Relaxed crystal structures

Pd6Te (R-3m), relaxed in r2SCAN+rVV10:
{"group": "R-3m", "cell": {"a": 4.465, "c": 19.057}, "sites": [["Pd", "6c", 0, 0, 0.1405], ["Pd", "6c", 0, 0, 0.2876], ["Pd", "6c", 0, 0, 0.4326], ["Te", "3a", 0, 0, 0]]}

Pd4H3 (R-3m), relaxed in r2SCAN+rVV10:
{"group": "R-3m", "cell": {"a": 2.868, "c": 27.939}, "sites": [["Pd", "6c", 0, 0, 0.1258], ["Pd", "6c", 0, 0, 0.375], ["H", "3a", 0, 0, 0], ["H", "6c", 0, 0, 0.2393]]}

MoPd4 (R-3m), relaxed in r2SCAN+rVV10:
{"group": "R-3m", "cell": {"a": 2.753, "c": 33.802}, "sites": [["Mo", "3a", 0, 0, 0], ["Pd", "6c", 0, 0, 0.2004], ["Pd", "6c", 0, 0, 0.3986]]}

Pd6Al (R-3m), relaxed in r2SCAN+rVV10:
{"group": "R-3m", "cell": {"a": 4.36, "c": 18.645}, "sites": [["Pd", "6c", 0, 0, 0.1386], ["Pd", "6c", 0, 0, 0.2887], ["Pd", "6c", 0, 0, 0.4301], ["Al", "3a", 0, 0, 0]]}

Pd (Im-3m), no spin, relaxed in r2SCAN+rVV10:
{"group": "Im-3m", "cell": {"a": 3.095}, "sites": [["Pd", "2a", 0, 0, 0]]}

PdAg (R-3m), relaxed in r2SCAN+rVV10:
{"group": "R-3m", "cell": {"a": 2.808, "c": 13.778}, "sites": [["Pd", "3a", 0, 0, 0], ["Ag", "3b", 0, 0, 0.5]]}

WPd4 (R-3m), relaxed in r2SCAN+rVV10:
{"group": "R-3m", "cell": {"a": 2.761, "c": 33.76}, "sites": [["W", "3a", 0, 0, 0], ["Pd", "6c", 0, 0, 0.2004], ["Pd", "6c", 0, 0, 0.3986]]}

Pd4Zn (R-3m), relaxed in r2SCAN+rVV10:
{"group": "R-3m", "cell": {"a": 2.773, "c": 32.507}, "sites": [["Pd", "6c", 0, 0, 0.2014], ["Pd", "6c", 0, 0, 0.3953], ["Zn", "3a", 0, 0, 0]]}

PdPt (R-3m), relaxed in r2SCAN+rVV10:
{"group": "R-3m", "cell": {"a": 2.755, "c": 13.601}, "sites": [["Pd", "3a", 0, 0, 0], ["Pt", "3b", 0, 0, 0.5]]}
